Relaxed structures from a DFT study of these cases:
- tricarbonyl(2,3-dimethylbutadiene)ruthenium adsorbed on amorphous WO3 with 4.1 OH per nm² (a model of tungsten's native oxide)
- the reaction O-H* + Ru(dmbd)(CO)3 → O-Ru(CO)3(dmbd·H)* (Ru(dmbd)(CO)3 = tricarbonyl(2,3-dimethylbutadiene)ruthenium) on amorphous WO3 with 4.1 OH per nm² (a model of tungsten's native oxide)
- the reaction Ru(dmbd)(CO)3 → Ru(dmbd)(CO)2* + CO (Ru(dmbd)(CO)3 = tricarbonyl(2,3-dimethylbutadiene)ruthenium) on amorphous WO3 with 4.1 OH per nm² (a model of tungsten's native oxide)
- the reaction Ru(dmbd)(CO)3 → C9H9O3Ru* + H* (by C-H scission; Ru(dmbd)(CO)3 = tricarbonyl(2,3-dimethylbutadiene)ruthenium) on amorphous WO3 with 4.1 OH per nm² (a model of tungsten's native oxide)

They can include metastable forms and reference structures, such as a clean host or a free molecule. Learned potentials proposed many of the starting structures, and made any amorphous part.

A slab (C9H16O78RuW24), relaxed in r2SCAN+rVV10 with the first 41 atoms held:
128
Lattice="13 0 0 -6.5 11.2583 0 0 0 32.5" pbc="T T F"
O 9.265 6.312 6
O 4.03 7.802 6.834
O 5.082 1.396 6.901
O 6.802 7.093 6.996
W 8.525 6.497 7.505
O 9.619 2.319 7.848
W 5.19 7.299 7.954
O -4.59 11.031 8.09
O 8.461 4.839 8.161
O -3.351 7.589 8.39
W 5.209 1.922 8.495
O -0.436 8.037 8.542
O 4.078 3.421 8.591
O 6.772 2.964 8.651
O 0 2.267 8.779
O 4.562 5.848 8.786
O 1.914 5.646 9.039
W 8.707 3.062 9.056
O 5.324 8.605 9.173
O 6.236 0.538 9.312
O -2.498 9.728 9.434
O 3.776 1.086 9.534
O 7.17 6.813 9.628
W -1.751 8.041 9.59
W 3.144 4.679 9.686
W -3.952 10.958 9.659
O -5.116 9.355 10.006
O -2.032 6.262 10.066
O 8.383 1.628 10.191
O 9.856 3.882 10.182
O 2.038 3.284 10.321
W 0.402 2.379 10.408
O 1.269 0.734 10.642
W 6.707 8.163 10.662
O -0.513 4.042 10.75
W 7.045 0.512 11.014
O 11.819 1.503 11.228
O 2.555 7.682 11.188
O 1.342 10.29 11.179
O 3.686 5.254 11.292
O -0.996 8.367 11.286
O 5.675 9.838 11.296
W -1.928 4.94 11.445
O 5.269 7.306 11.639
O 5.39 0.165 11.761
O -3.488 10.378 11.786
O 9.237 5.72 12.028
O 7.746 7.88 12.2
W 5.125 11.235 12.215
O -1.001 6.108 12.433
W 3.574 7.05 12.38
O 7.265 1.686 12.498
O 3.245 1.668 12.586
O 3.466 10.984 12.716
O 0.572 2.684 12.789
O 10.641 3.731 12.774
W 3.885 0.139 12.95
W -0.698 8.19 13.176
O -2.705 7.711 13.348
O 1.026 8.792 13.292
W 8.77 6.815 13.358
O 2.305 6.086 13.51
O 3.6 8.479 13.556
O -1.367 9.702 13.722
O 6.132 11.173 13.657
O 4.611 5.867 14.086
O 7.262 5.912 14.076
O 5.311 0.985 14.213
W 6.803 1.949 14.308
O 6.114 3.548 14.299
O 2.57 3.581 14.32
O 7.93 0.05 14.424
O 8.671 2.9 14.419
W 2.376 9.814 14.381
W 0.733 3.172 14.458
O -3.707 10.937 14.531
O 11.065 1.826 14.633
O 9.72 5.457 14.617
W 10.213 3.722 14.688
O -0.757 4.208 14.69
H -0.747 6.246 14.773
O -0.506 7.189 14.751
O -4.74 8.214 14.855
W 3.013 5.279 15.082
O 3.964 10.521 15.321
O 0.531 1.709 15.445
W 6.046 5.521 15.431
W 11.793 0.491 15.638
W -4.638 9.817 15.624
O 1.824 9.03 15.812
O 1.348 4.544 15.998
O 4.385 4.656 16.127
H 2.16 7.565 16.093
O 6.711 10.455 16.112
O 7.046 1.84 16.211
O 2.682 6.713 16.162
O 6.006 7 16.26
O 10.348 3.563 16.532
H 0.744 5.111 16.505
H 6.862 0.989 16.631
O 7.065 4.543 16.634
H 7.122 3.564 16.683
O -0.72 10.542 16.712
H 10.699 2.804 17.04
O -3.735 9.625 17.048
O 11.404 1.082 17.2
O -0.382 6.081 17.591
C -0.548 9.807 17.58
H 2.955 9.935 17.896
C -0.304 7.096 18.138
H 8.61 0.17 18.323
H 3.284 7.924 18.388
C 2.6 10.54 18.728
Ru -0.19 8.722 19.098
H 2.666 6.541 19.294
H 3.475 10.89 19.284
C 2.958 7.589 19.37
C 1.681 9.796 19.649
H 6.839 0.196 19.923
C 1.846 8.411 19.945
C -1.95 8.725 19.869
H 3.821 7.638 20.041
C 0.552 10.445 20.259
O -2.977 8.74 20.366
C 0.859 7.827 20.814
H 0.895 6.748 20.92
H 0.324 10.273 21.303
H 0.553 8.346 21.714

A slab (C9H16O78RuW24), relaxed in r2SCAN+rVV10 with the first 41 atoms held:
128
Lattice="13 0 0 -6.5 11.2583 0 0 0 32.5" pbc="T T F"
O 9.265 6.312 6
O 4.03 7.802 6.834
O 5.082 1.396 6.901
O 6.802 7.093 6.996
W 8.525 6.497 7.505
O 9.619 2.319 7.848
W 5.19 7.299 7.954
O -4.59 11.031 8.09
O 8.461 4.839 8.161
O -3.351 7.589 8.39
W 5.209 1.922 8.495
O -0.436 8.037 8.542
O 4.078 3.421 8.591
O 6.772 2.964 8.651
O 0 2.267 8.779
O 4.562 5.848 8.786
O 1.914 5.646 9.039
W 8.707 3.062 9.056
O 5.324 8.605 9.173
O 6.236 0.538 9.312
O -2.498 9.728 9.434
O 3.776 1.086 9.534
O 7.17 6.813 9.628
W -1.751 8.041 9.59
W 3.144 4.679 9.686
W -3.952 10.958 9.659
O -5.116 9.355 10.006
O -2.032 6.262 10.066
O 8.383 1.628 10.191
O 9.856 3.882 10.182
O 2.038 3.284 10.321
W 0.402 2.379 10.408
O 1.269 0.734 10.642
W 6.707 8.163 10.662
O -0.513 4.042 10.75
W 7.045 0.512 11.014
O 11.819 1.503 11.228
O 2.555 7.682 11.188
O 1.342 10.29 11.179
O 3.686 5.254 11.292
O -0.996 8.367 11.286
O 5.694 9.835 11.319
W -1.931 4.935 11.451
O 5.278 7.297 11.646
O 5.377 0.182 11.745
O -3.5 10.407 11.78
O 9.244 5.73 12.029
O 7.76 7.874 12.181
W 5.135 11.236 12.229
O -1.005 6.11 12.442
W 3.578 7.037 12.367
O 7.243 1.671 12.512
O 3.256 1.694 12.651
O 3.484 10.956 12.72
O 10.636 3.738 12.775
O 0.647 2.843 12.852
W 3.886 0.145 12.957
W -0.718 8.153 13.18
W 8.737 6.797 13.365
O -2.715 7.676 13.45
O 0.998 8.669 13.371
O 2.389 5.994 13.462
O 3.576 8.441 13.585
O -1.383 9.69 13.649
O 6.137 11.208 13.678
O 7.249 5.859 14.039
O 4.666 5.83 14.107
O 5.32 0.907 14.246
W 6.81 1.886 14.33
O 8.627 2.891 14.321
O 7.955 0.005 14.428
O 6.074 3.462 14.408
W 0.725 3.267 14.533
W 2.408 9.765 14.457
O -3.703 10.901 14.528
O 9.68 5.448 14.648
O 10.949 1.759 14.657
O 2.61 3.5 14.734
W 10.156 3.704 14.699
O -0.905 4.073 14.783
O -0.569 7.168 14.842
O 8.144 8.225 14.786
W 3.105 5.303 15.111
H -1.387 6.703 15.075
O 3.976 10.456 15.346
H 0.491 5.823 15.374
O 0.43 1.79 15.488
O 1.116 5.069 15.496
W 6.108 5.472 15.485
W -4.665 9.794 15.606
W 11.769 0.499 15.66
O 1.803 9.018 15.878
O 6.724 10.497 16.136
O 7.157 1.795 16.224
O 4.462 4.686 16.212
O 2.895 6.757 16.194
H 2.271 7.524 16.247
O 6.113 6.967 16.281
O 10.15 3.485 16.543
H 7.687 1.075 16.581
O 7.226 4.528 16.61
H 4.133 1.98 16.701
H 7.343 3.555 16.658
H 2.373 1.541 16.821
O -3.749 9.476 16.998
H 10.572 2.783 17.074
O 11.349 1.066 17.222
C 3.325 1.628 17.333
H -1.418 10.433 17.87
H 5.765 0.799 17.995
H 0.957 1.128 18.114
C 5.051 0.108 18.442
C 3.672 0.685 18.362
O 1.162 4.897 18.495
C 1.862 4.038 18.792
C 1.384 1.031 19.104
O 5.714 3.887 19.206
C 2.641 0.364 19.291
Ru 2.963 2.562 19.298
C 4.671 3.415 19.27
H -1.135 11.148 19.461
H 0.646 0.903 19.888
H -3.812 9.653 20.076
C -3.651 10.676 20.432
H -2.649 10.728 20.854
C 2.771 2.733 21.192
H -4.373 10.866 21.226
O 2.645 2.797 22.329

A slab (C9H16O78RuW24), relaxed in r2SCAN+rVV10 with the first 41 atoms held:
128
Lattice="13 0 0 -6.5 11.2583 0 0 0 32.5" pbc="T T F"
O 9.265 6.312 6
O 4.03 7.802 6.834
O 5.082 1.396 6.901
O 6.802 7.093 6.996
W 8.525 6.497 7.505
O 9.619 2.319 7.848
W 5.19 7.299 7.954
O -4.59 11.031 8.09
O 8.461 4.839 8.161
O -3.351 7.589 8.39
W 5.209 1.922 8.495
O -0.436 8.037 8.542
O 4.078 3.421 8.591
O 6.772 2.964 8.651
O 0 2.267 8.779
O 4.562 5.848 8.786
O 1.914 5.646 9.039
W 8.707 3.062 9.056
O 5.324 8.605 9.173
O 6.236 0.538 9.312
O -2.498 9.728 9.434
O 3.776 1.086 9.534
O 7.17 6.813 9.628
W -1.751 8.041 9.59
W 3.144 4.679 9.686
W -3.952 10.958 9.659
O -5.116 9.355 10.006
O -2.032 6.262 10.066
O 8.383 1.628 10.191
O 9.856 3.882 10.182
O 2.038 3.284 10.321
W 0.402 2.379 10.408
O 1.269 0.734 10.642
W 6.707 8.163 10.662
O -0.513 4.042 10.75
W 7.045 0.512 11.014
O 11.819 1.503 11.228
O 2.555 7.682 11.188
O 1.342 10.29 11.179
O 3.686 5.254 11.292
O -0.996 8.367 11.286
O 5.675 9.839 11.303
W -1.927 4.942 11.446
O 5.269 7.303 11.635
O 5.389 0.162 11.762
O -3.489 10.384 11.788
O 9.239 5.722 12.02
O 7.746 7.881 12.194
W 5.122 11.237 12.218
O -0.999 6.111 12.43
W 3.574 7.044 12.378
O 7.264 1.669 12.51
O 3.255 1.674 12.594
O 3.46 10.985 12.719
O 0.568 2.707 12.818
O 10.646 3.737 12.775
W 3.888 0.141 12.952
W -0.699 8.188 13.176
O -2.707 7.712 13.347
O 1.026 8.795 13.281
W 8.769 6.812 13.352
O 2.318 6.085 13.52
O 3.612 8.48 13.547
O -1.369 9.698 13.735
O 6.13 11.19 13.657
O 4.627 5.854 14.08
O 7.263 5.898 14.054
O 5.309 0.963 14.236
W 6.806 1.928 14.322
O 6.115 3.525 14.313
O 7.926 0.041 14.447
O 8.67 2.905 14.394
O 2.567 3.577 14.373
W 2.384 9.808 14.364
W 0.725 3.198 14.485
O -3.723 10.94 14.528
O 11.054 1.838 14.631
O 9.712 5.465 14.615
W 10.204 3.728 14.688
O -0.774 4.228 14.71
O -0.501 7.179 14.741
H -0.729 6.231 14.754
O 8.233 8.217 14.834
W 3.042 5.287 15.098
O 3.957 10.528 15.311
W 6.066 5.51 15.427
O 0.509 1.736 15.472
W 11.772 0.505 15.645
W -4.675 9.821 15.601
O 1.846 9.002 15.789
O 1.335 4.626 15.995
O 4.413 4.639 16.129
H 2.244 7.575 16.136
O 6.685 10.466 16.106
O 7.074 1.866 16.218
O 2.781 6.732 16.173
O 6.028 6.994 16.246
O 10.315 3.563 16.533
H 0.77 5.232 16.499
O 7.11 4.549 16.62
H 7.107 1.032 16.709
H 7.193 3.571 16.66
H 0.221 10.207 16.727
H -1.59 10.376 16.826
H 10.652 2.801 17.045
O -3.78 9.633 17.031
O 11.364 1.089 17.203
C -0.642 10.425 17.345
O 0.087 6.615 17.736
H 1.852 10.155 17.8
H 4.978 1.967 18.245
C -0.051 7.608 18.303
H 3.871 0.601 18.362
C 5.939 0.077 18.455
C 4.803 1.011 18.75
C 1.595 10.281 18.845
Ru -0.332 9.261 19.196
C 7.124 0.005 19.25
H 2.425 10.119 19.523
C -2.189 9.016 19.63
H 4.68 1.21 19.813
O -3.28 8.874 19.939
H 7.789 1.816 20.152
C 7.345 0.864 20.458
H 6.426 1.084 20.999
C 0.198 8.75 20.957
H 8.045 0.385 21.143
O 0.564 8.468 22.005

A slab (C9H16O78RuW24), relaxed in r2SCAN+rVV10 with the first 41 atoms held:
128
Lattice="13 0 0 -6.5 11.2583 0 0 0 32.5" pbc="T T F"
O 9.265 6.312 6
O 4.03 7.802 6.834
O 5.082 1.396 6.901
O 6.802 7.093 6.996
W 8.525 6.497 7.505
O 9.619 2.319 7.848
W 5.19 7.299 7.954
O -4.59 11.031 8.09
O 8.461 4.839 8.161
O -3.351 7.589 8.39
W 5.209 1.922 8.495
O -0.436 8.037 8.542
O 4.078 3.421 8.591
O 6.772 2.964 8.651
O 0 2.267 8.779
O 4.562 5.848 8.786
O 1.914 5.646 9.039
W 8.707 3.062 9.056
O 5.324 8.605 9.173
O 6.236 0.538 9.312
O -2.498 9.728 9.434
O 3.776 1.086 9.534
O 7.17 6.813 9.628
W -1.751 8.041 9.59
W 3.144 4.679 9.686
W -3.952 10.958 9.659
O -5.116 9.355 10.006
O -2.032 6.262 10.066
O 8.383 1.628 10.191
O 9.856 3.882 10.182
O 2.038 3.284 10.321
W 0.402 2.379 10.408
O 1.269 0.734 10.642
W 6.707 8.163 10.662
O -0.513 4.042 10.75
W 7.045 0.512 11.014
O 11.819 1.503 11.228
O 2.555 7.682 11.188
O 1.342 10.29 11.179
O 3.686 5.254 11.292
O -0.996 8.367 11.286
O 5.699 9.831 11.321
W -1.933 4.934 11.453
O 5.275 7.295 11.641
O 5.382 0.183 11.762
O -3.502 10.413 11.795
O 9.241 5.731 12.034
O 7.751 7.875 12.188
W 5.135 11.235 12.226
O -1.009 6.112 12.442
W 3.578 7.039 12.368
O 7.239 1.698 12.484
O 3.27 1.693 12.669
O 3.485 10.956 12.712
O 10.634 3.74 12.777
O 0.651 2.835 12.863
W 3.892 0.14 12.971
W -0.719 8.152 13.181
W 8.739 6.804 13.366
O -2.721 7.692 13.435
O 0.998 8.645 13.364
O 2.379 5.992 13.466
O 3.576 8.442 13.579
O -1.37 9.697 13.661
O 6.128 11.217 13.679
O 4.66 5.855 14.118
O 7.262 5.864 14.062
O 5.338 0.935 14.273
W 6.814 1.933 14.302
O 8.623 2.923 14.318
O 6.064 3.507 14.333
W 2.399 9.773 14.449
O 1.426 11.239 14.359
W 0.725 3.258 14.545
O -3.698 10.916 14.554
O 10.942 1.776 14.666
O 2.605 3.507 14.742
W 10.162 3.717 14.709
O 9.701 5.466 14.655
O -0.9 4.082 14.779
O -0.588 7.162 14.84
O 8.155 8.228 14.798
H -1.402 6.675 15.044
W 3.091 5.32 15.113
O 3.957 10.472 15.34
H 0.484 5.806 15.418
O 0.425 1.783 15.495
O 1.111 5.057 15.549
W 6.099 5.467 15.484
W -4.687 9.805 15.61
W 11.752 0.509 15.671
O 1.784 9.026 15.873
O 6.689 10.483 16.122
O 7.232 1.821 16.167
O 4.443 4.686 16.207
O 2.88 6.774 16.195
H 2.287 7.575 16.208
O 6.119 6.949 16.306
H 7.262 3.498 16.637
O 10.152 3.501 16.551
O 7.168 4.481 16.626
H 6.894 1.092 16.714
H 4.937 0.535 16.908
O -3.793 9.516 17.023
H 10.508 2.746 17.062
O 11.318 1.068 17.229
H -1.213 10.104 17.474
H 4.828 2.419 17.554
C -1.204 11.161 17.714
O 1.564 0.967 18.325
H 1.801 10.831 18.45
C 6.318 0.346 18.636
C 5.093 2.45 18.605
C 2.576 0.806 18.838
H 0.606 9.638 18.937
C 6.21 1.694 19.1
H 4.923 3.417 19.065
C 0.912 10.675 19.072
H 8.023 2.721 19.52
Ru 4.332 0.614 19.56
C 7.179 2.294 20.072
H 1.205 10.822 20.11
C -2.324 10.096 20.258
H 6.711 3.109 20.624
O -2.398 9.016 20.63
H 7.576 1.572 20.783
C 4.053 1.429 21.267
O 3.905 1.944 22.279

A slab (C9H16O78RuW24), relaxed in r2SCAN+rVV10 with the first 41 atoms held:
128
Lattice="13 0 0 -6.5 11.2583 0 0 0 32.5" pbc="T T F"
O 9.265 6.312 6
O 4.03 7.802 6.834
O 5.082 1.396 6.901
O 6.802 7.093 6.996
W 8.525 6.497 7.505
O 9.619 2.319 7.848
W 5.19 7.299 7.954
O -4.59 11.031 8.09
O 8.461 4.839 8.161
O -3.351 7.589 8.39
W 5.209 1.922 8.495
O -0.436 8.037 8.542
O 4.078 3.421 8.591
O 6.772 2.964 8.651
O 0 2.267 8.779
O 4.562 5.848 8.786
O 1.914 5.646 9.039
W 8.707 3.062 9.056
O 5.324 8.605 9.173
O 6.236 0.538 9.312
O -2.498 9.728 9.434
O 3.776 1.086 9.534
O 7.17 6.813 9.628
W -1.751 8.041 9.59
W 3.144 4.679 9.686
W -3.952 10.958 9.659
O -5.116 9.355 10.006
O -2.032 6.262 10.066
O 8.383 1.628 10.191
O 9.856 3.882 10.182
O 2.038 3.284 10.321
W 0.402 2.379 10.408
O 1.269 0.734 10.642
W 6.707 8.163 10.662
O -0.513 4.042 10.75
W 7.045 0.512 11.014
O 11.819 1.503 11.228
O 2.555 7.682 11.188
O 1.342 10.29 11.179
O 3.686 5.254 11.292
O -0.996 8.367 11.286
O 5.677 9.839 11.304
W -1.926 4.942 11.444
O 5.268 7.303 11.636
O 5.389 0.163 11.764
O -3.489 10.384 11.792
O 9.24 5.719 12.016
O 7.748 7.877 12.189
W 5.123 11.238 12.218
O -0.998 6.113 12.43
W 3.574 7.042 12.378
O 7.265 1.667 12.513
O 3.254 1.668 12.614
O 3.461 10.985 12.715
O 0.569 2.715 12.823
O 10.656 3.738 12.774
W 3.889 0.134 12.962
W -0.7 8.182 13.176
W 8.767 6.807 13.35
O 1.025 8.793 13.281
O -2.709 7.709 13.351
O 2.321 6.08 13.52
O 3.611 8.478 13.55
O -1.369 9.692 13.733
O 6.13 11.191 13.659
O 7.261 5.885 14.042
O 4.632 5.844 14.075
O 5.314 0.951 14.245
W 6.811 1.914 14.325
O 6.112 3.508 14.336
O 8.673 2.911 14.365
O 2.569 3.573 14.388
W 2.383 9.801 14.365
O 7.933 0.044 14.455
W 0.724 3.202 14.491
O -3.717 10.923 14.542
O 11.049 1.836 14.627
O 9.711 5.467 14.614
W 10.201 3.729 14.683
O -0.778 4.228 14.719
O -0.501 7.175 14.743
H -0.732 6.227 14.755
O 8.208 8.211 14.816
W 3.051 5.286 15.099
O 3.955 10.525 15.31
W 6.072 5.506 15.426
O 0.503 1.739 15.475
W 11.765 0.506 15.644
W -4.694 9.807 15.597
O 1.843 8.999 15.788
O 1.332 4.645 15.992
O 4.421 4.639 16.133
O 6.672 10.465 16.104
O 7.116 1.889 16.219
O 2.804 6.736 16.169
O 6.034 6.993 16.237
H 2.248 7.564 16.15
O 10.295 3.553 16.529
H 0.772 5.257 16.493
H 7.233 3.579 16.641
O 7.13 4.557 16.616
H 0.12 10.223 16.582
H 7.411 1.107 16.705
H -1.692 10.213 16.703
H 10.642 2.797 17.043
O -3.823 9.585 17.037
O 11.352 1.091 17.201
C -0.751 10.393 17.201
H 1.752 10.369 17.634
H 4.649 1.915 17.842
O 0.219 6.735 17.794
H 3.649 0.489 18.126
C 5.753 0.142 18.223
C 0.046 7.741 18.329
C 4.552 1.008 18.448
C 1.5 10.579 18.667
C 6.944 0.241 19.005
Ru -0.325 9.423 19.134
H 2.352 10.556 19.337
H 4.429 1.309 19.487
C -2.146 9.066 19.625
H 7.425 2.19 19.726
O -3.219 8.863 19.963
C 7.099 1.223 20.127
H 6.175 1.389 20.678
H 7.864 0.887 20.826
C 0.284 9.085 20.914
O 0.697 8.908 21.967

A slab (C9H16O78RuW24), relaxed in r2SCAN+rVV10 with the first 41 atoms held:
128
Lattice="13 0 0 -6.5 11.2583 0 0 0 32.5" pbc="T T F"
O 9.265 6.312 6
O 4.03 7.802 6.834
O 5.082 1.396 6.901
O 6.802 7.093 6.996
W 8.525 6.497 7.505
O 9.619 2.319 7.848
W 5.19 7.299 7.954
O -4.59 11.031 8.09
O 8.461 4.839 8.161
O -3.351 7.589 8.39
W 5.209 1.922 8.495
O -0.436 8.037 8.542
O 4.078 3.421 8.591
O 6.772 2.964 8.651
O 0 2.267 8.779
O 4.562 5.848 8.786
O 1.914 5.646 9.039
W 8.707 3.062 9.056
O 5.324 8.605 9.173
O 6.236 0.538 9.312
O -2.498 9.728 9.434
O 3.776 1.086 9.534
O 7.17 6.813 9.628
W -1.751 8.041 9.59
W 3.144 4.679 9.686
W -3.952 10.958 9.659
O -5.116 9.355 10.006
O -2.032 6.262 10.066
O 8.383 1.628 10.191
O 9.856 3.882 10.182
O 2.038 3.284 10.321
W 0.402 2.379 10.408
O 1.269 0.734 10.642
W 6.707 8.163 10.662
O -0.513 4.042 10.75
W 7.045 0.512 11.014
O 11.819 1.503 11.228
O 2.555 7.682 11.188
O 1.342 10.29 11.179
O 3.686 5.254 11.292
O -0.996 8.367 11.286
O 5.687 9.834 11.32
W -1.931 4.935 11.452
O 5.276 7.294 11.641
O 5.375 0.18 11.74
O -3.501 10.405 11.778
O 9.241 5.732 12.032
O 7.753 7.881 12.193
W 5.127 11.237 12.228
O -1.004 6.109 12.434
W 3.579 7.037 12.367
O 7.257 1.645 12.524
O 3.258 1.702 12.618
O 3.476 10.962 12.729
O 10.63 3.738 12.776
W 3.885 0.157 12.945
O 0.645 2.824 12.853
W -0.709 8.166 13.173
W 8.745 6.805 13.365
O -2.708 7.68 13.436
O 1.003 8.691 13.352
O 2.383 6.001 13.474
O 3.585 8.446 13.575
O -1.388 9.693 13.662
O 6.13 11.212 13.673
O 4.668 5.834 14.105
O 7.262 5.866 14.054
O 5.308 0.919 14.236
W 6.805 1.888 14.342
O 8.632 2.891 14.342
O 6.088 3.476 14.371
W 2.417 9.778 14.448
W 0.727 3.252 14.534
O -3.731 10.935 14.511
O 1.44 11.257 14.456
O 10.954 1.77 14.664
O 2.61 3.495 14.711
W 10.161 3.708 14.702
O 9.694 5.456 14.651
O -0.893 4.079 14.773
O -0.549 7.15 14.804
O 8.185 8.223 14.822
H -1.359 6.668 15.032
W 3.108 5.298 15.107
O 3.974 10.464 15.347
H 0.505 5.788 15.431
O 0.439 1.779 15.494
W 6.109 5.462 15.48
O 1.128 5.036 15.555
W -4.67 9.821 15.598
W 11.765 0.507 15.67
O 1.83 8.97 15.849
O 6.707 10.488 16.127
O 7.105 1.819 16.224
O 4.46 4.661 16.194
O 2.906 6.739 16.21
H 2.346 7.568 16.173
O 6.11 6.948 16.295
H 7.286 3.52 16.644
O 10.172 3.506 16.552
O 7.197 4.501 16.625
H 7.503 1.083 16.715
O -3.746 9.594 17.005
H 10.538 2.758 17.064
H -1.649 8.408 17.114
O 11.343 1.073 17.229
H 0.048 7.756 17.188
C -0.856 7.999 17.729
O 1.512 11.074 18.021
H 1.472 7.235 18.446
H -2.885 5.876 18.624
H -3.344 7.575 18.566
C 0.857 10.333 18.618
C -1.258 7.225 18.868
C -2.697 6.858 19.071
C 1.098 7.342 19.457
Ru -0.238 9.091 19.536
C -1.834 10.153 19.654
O -2.781 10.789 19.738
C -0.224 6.882 19.789
H -2.983 6.808 20.12
H 1.858 7.213 20.219
H -0.456 5.05 20.85
C -0.484 6.124 21.056
C 0.257 9.49 21.341
H -1.452 6.353 21.498
H 0.291 6.334 21.792
O 0.583 9.693 22.42

A slab (C8H16O77RuW24), relaxed in r2SCAN+rVV10 with the first 41 atoms held:
126
Lattice="13 0 0 -6.5 11.2583 0 0 0 32.5" pbc="T T F"
O 9.265 6.312 6
O 4.03 7.802 6.834
O 5.082 1.396 6.901
O 6.802 7.093 6.996
W 8.525 6.497 7.505
O 9.619 2.319 7.848
W 5.19 7.299 7.954
O -4.59 11.031 8.09
O 8.461 4.839 8.161
O -3.351 7.589 8.39
W 5.209 1.922 8.495
O -0.436 8.037 8.542
O 4.078 3.421 8.591
O 6.772 2.964 8.651
O 0 2.267 8.779
O 4.562 5.848 8.786
O 1.914 5.646 9.039
W 8.707 3.062 9.056
O 5.324 8.605 9.173
O 6.236 0.538 9.312
O -2.498 9.728 9.434
O 3.776 1.086 9.534
O 7.17 6.813 9.628
W -1.751 8.041 9.59
W 3.144 4.679 9.686
W -3.952 10.958 9.659
O -5.116 9.355 10.006
O -2.032 6.262 10.066
O 8.383 1.628 10.191
O 9.856 3.882 10.182
O 2.038 3.284 10.321
W 0.402 2.379 10.408
O 1.269 0.734 10.642
W 6.707 8.163 10.662
O -0.513 4.042 10.75
W 7.045 0.512 11.014
O 11.819 1.503 11.228
O 2.555 7.682 11.188
O 1.342 10.29 11.179
O 3.686 5.254 11.292
O -0.996 8.367 11.286
O 5.686 9.839 11.32
W -1.93 4.934 11.452
O 5.278 7.305 11.645
O 5.374 0.184 11.74
O -3.5 10.402 11.776
O 9.247 5.737 12.026
O 7.762 7.894 12.196
W 5.115 11.236 12.231
O -1 6.107 12.435
W 3.577 7.046 12.373
O 7.263 1.646 12.521
O 3.248 1.702 12.609
O 3.469 10.945 12.748
O 0.627 2.818 12.846
O 10.629 3.737 12.777
W 3.88 0.16 12.94
W -0.719 8.166 13.177
O 2.362 5.975 13.43
W 8.751 6.81 13.359
O -2.694 7.68 13.424
O 0.995 8.699 13.421
O 3.556 8.429 13.604
O -1.391 9.697 13.661
O 6.127 11.214 13.67
O 4.656 5.824 14.046
O 7.256 5.879 14.016
O 5.298 0.929 14.234
W 6.785 1.915 14.324
O 8.623 2.889 14.343
O 6.068 3.5 14.295
O 7.954 0.033 14.491
W 0.715 3.247 14.526
W 2.388 9.785 14.478
O -3.732 10.933 14.506
O 9.69 5.451 14.643
O 10.948 1.763 14.671
O 2.604 3.482 14.682
W 10.155 3.7 14.703
O -0.898 4.081 14.779
O -0.559 7.139 14.814
O 8.229 8.204 14.848
H -1.361 6.621 14.987
W 3.104 5.276 15.052
W 6.093 5.494 15.436
H 0.515 5.791 15.395
O 3.973 10.455 15.373
O 0.449 1.774 15.481
O 1.133 5.039 15.55
W -4.652 9.816 15.605
W 11.768 0.49 15.666
O 1.819 9.071 15.972
O 4.463 4.66 16.147
O 2.94 6.758 16.102
O 6.718 10.472 16.109
O 7.03 1.929 16.216
O 6.068 6.991 16.228
H 2.281 7.456 16.292
O 10.161 3.499 16.55
H 7.224 3.555 16.587
O 7.179 4.546 16.584
H 7.673 1.436 16.744
O -3.731 9.639 17.022
H 10.517 2.764 17.085
H -1.344 8.595 17.091
O 11.403 1.069 17.233
H -1.126 6.858 17.372
C -1.209 7.829 17.856
H 1.086 6.404 17.979
C 2.062 11.123 18.133
O 8.703 1.017 18.209
Ru 1.822 9.292 18.179
C 3.671 8.892 18.367
H -2.117 7.831 18.463
H -1.595 10.34 18.636
C 1.122 7.224 18.688
C -0.013 8.084 18.726
O 4.756 8.68 18.669
C 0.076 9.269 19.506
H 1.677 6.995 19.59
C -1.034 10.275 19.568
H 5.855 0.004 19.814
C 1.318 9.438 20.232
H -1.742 9.997 20.357
H 1.455 10.391 20.732
H 1.727 8.604 20.795
